Relaxed structures from a DFT study of Si on Ga's site next to a vacancy of Zn in InGaZnO4 (P2/m); Ga and Zn ordered in rows

They can include metastable forms, forms that only their symmetry keeps from distorting, and reference structures, such as a clean host or a free molecule. Many lattices were held, and may come from another functional. Learned potentials proposed many of the starting structures, and made any amorphous part.

A supercell with the defect (23 Ga, 24 In, 96 O, 1 Si and 23 Zn atoms, net moment 1 μB), relaxed in HSE06:
167
Lattice="-6.6269 -7.6318 8.5523 -6.6422 7.5823 -8.6074 -3.3892 -9.5682 -8.6349" pbc="T T T"
O -9.932 -1.977 -14.92
O -8.329 -2.946 -12.793
O -10.001 -0.081 -12.81
O -13.318 -5.815 -12.73
O -10.008 -5.765 -12.676
O -6.771 -5.814 -12.669
O -11.633 -2.959 -12.692
O -8.323 2.817 -12.677
In -10.005 -1.976 -11.704
In -8.34 0.894 -11.69
In -11.668 -4.839 -11.624
In -8.378 -4.832 -11.597
In -6.692 -1.961 -11.607
O -11.684 -6.769 -10.661
O -8.379 -1.02 -10.665
O -6.723 -3.882 -10.622
O -8.397 -6.756 -10.514
O -10.01 -3.86 -10.532
Zn -11.663 -6.773 -8.676
Zn -5.036 -6.728 -8.655
Zn -8.346 -0.995 -8.682
Ga -8.253 4.762 -8.657
Ga -6.728 -9.609 -8.6
Ga -14.986 -6.78 -8.633
Ga -8.389 -6.776 -8.575
Ga -10.022 -3.877 -8.589
Zn -6.694 -3.864 -8.642
Ga -5.026 -0.975 -8.573
Ga -6.678 1.866 -8.607
O -13.38 -7.792 -8.46
O -6.751 -7.715 -8.406
O -8.421 -4.872 -8.397
O -10.069 -1.984 -8.4
O -6.678 3.754 -8.401
O -9.985 -7.729 -8.295
O -11.622 -4.814 -8.318
O -4.976 -4.783 -8.28
O -6.636 -1.905 -8.288
O -8.286 0.951 -8.294
O -13.332 -9.676 -6.547
O -15.003 -6.795 -6.488
O -8.404 -6.768 -6.455
O -10.046 -3.889 -6.453
O -11.691 -0.994 -6.469
O -8.413 4.627 -6.492
O -6.699 -9.612 -6.388
O -11.611 -6.711 -6.374
O -4.955 -6.692 -6.357
O -3.398 -3.858 -6.441
O -13.25 -3.83 -6.37
O -5.055 -0.984 -6.449
O -6.698 1.854 -6.434
O -9.923 1.96 -6.393
Ga -8.335 -10.557 -6.263
O -10.011 -9.595 -6.347
O -6.614 -3.811 -6.35
O -8.272 -0.932 -6.334
O -4.896 4.732 -6.336
Ga -14.952 -10.577 -6.182
Ga -10.004 -7.714 -6.166
Ga -11.65 -4.825 -6.183
Ga -4.995 -4.802 -6.156
Ga -8.311 0.955 -6.155
Zn -5.021 -10.549 -6.077
Zn -13.307 -7.729 -6.096
Zn -6.678 -7.681 -6.072
Ga -3.345 -7.669 -6.142
Zn -8.33 -4.821 -6.078
Zn -9.993 -1.934 -6.104
Ga -6.654 -1.919 -6.148
Zn -3.343 -1.912 -6.053
Zn -11.667 -10.589 -5.996
Zn -4.993 0.942 -6.006
Zn -6.652 3.78 -6.027
O -8.36 -10.516 -4.224
O -10.004 -7.67 -4.218
O -11.662 -4.839 -4.242
O -5.001 -4.841 -4.234
O -13.28 -1.957 -4.247
O -6.68 -1.934 -4.215
O -8.328 0.953 -4.207
O -9.996 -13.383 -4.079
O -13.292 -7.696 -4.111
O -6.659 -7.634 -4.083
O -8.292 -4.774 -4.088
O -9.949 -1.942 -4.109
O -3.303 -1.893 -4.08
O -11.575 0.931 -4.088
O -11.656 -10.515 -4.028
O -4.964 0.915 -4.021
In -10.006 -3.873 -3.159
In -8.304 -0.965 -3.162
In -11.666 -12.453 -3.079
In -8.365 -12.413 -3.099
In -9.987 -9.573 -3.089
In -6.692 -9.572 -3.137
In -11.651 -6.733 -3.096
In -8.331 -6.703 -3.088
In -5.015 -6.705 -3.075
In -13.302 -3.868 -3.137
In -6.608 -3.852 -3.106
In -3.358 -3.822 -3.073
In -11.625 -1.002 -3.117
In -4.986 -1.021 -2.985
In -9.957 1.854 -2.994
In -6.637 1.866 -3.044
In -3.333 1.86 -2.961
O -11.687 -14.377 -2.085
O -6.715 -11.467 -2.079
O -8.348 -8.615 -2.09
O -10.01 -5.752 -2.099
O -3.365 -5.763 -2.082
O -11.651 -2.925 -2.128
O -5.008 -2.937 -2.125
O -6.706 -0.064 -2.054
O -8.35 -14.341 -1.959
O -9.997 -11.477 -1.954
O -11.646 -8.608 -1.957
O -5.017 -8.611 -1.97
O -13.308 -5.768 -1.996
O -6.673 -5.731 -1.958
O -8.324 -2.889 -1.977
O -1.649 -2.845 -1.961
O -9.934 -0.083 -1.948
O -3.3 -0.037 -1.912
Si -8.364 -2.933 -0.301
Zn -6.687 -11.462 -0.1
Zn -8.333 -8.598 -0.111
Zn -3.377 -5.764 -0.111
Zn -9.967 -5.705 -0.101
Zn -11.595 -2.902 -0.136
Zn -6.606 -0.146 -0.071
Ga -10.002 -11.484 -0.021
Ga -5.042 -8.583 -0.032
Ga -6.724 -5.678 -0.024
Ga -9.957 -0.119 -0.007
O -9.779 -3.682 0.078
O -8.38 -1.31 0.105
O -8.391 -12.474 0.184
O -10.044 -9.594 0.175
O -11.685 -6.71 0.154
O -5.102 -6.692 0.165
O -7.094 -3.829 0.156
O -3.203 -3.806 0.197
O -1.687 -0.978 0.241
O -9.945 -15.284 0.274
O -6.627 -9.52 0.295
O -8.295 -6.666 0.289
O -11.578 -0.989 0.277
O -4.91 -0.872 0.406
O -6.692 -5.707 2.103
O -8.252 -8.533 2.245
O -9.923 -5.646 2.192
Ga -6.644 -9.52 2.419
Ga -8.294 -6.644 2.417
O -8.397 -2.921 2.413
O -4.917 -2.869 2.402
Zn -8.322 -12.423 2.495
Zn -5.003 -6.638 2.525
Zn -6.655 -3.763 2.501
Ga -9.942 -3.825 2.638
Ga -3.357 -3.791 2.638
O -8.309 -6.652 4.364
In -8.296 -8.579 5.447
In -6.629 -5.719 5.516
O -6.654 -7.647 6.488
Zn -6.617 -7.626 8.472
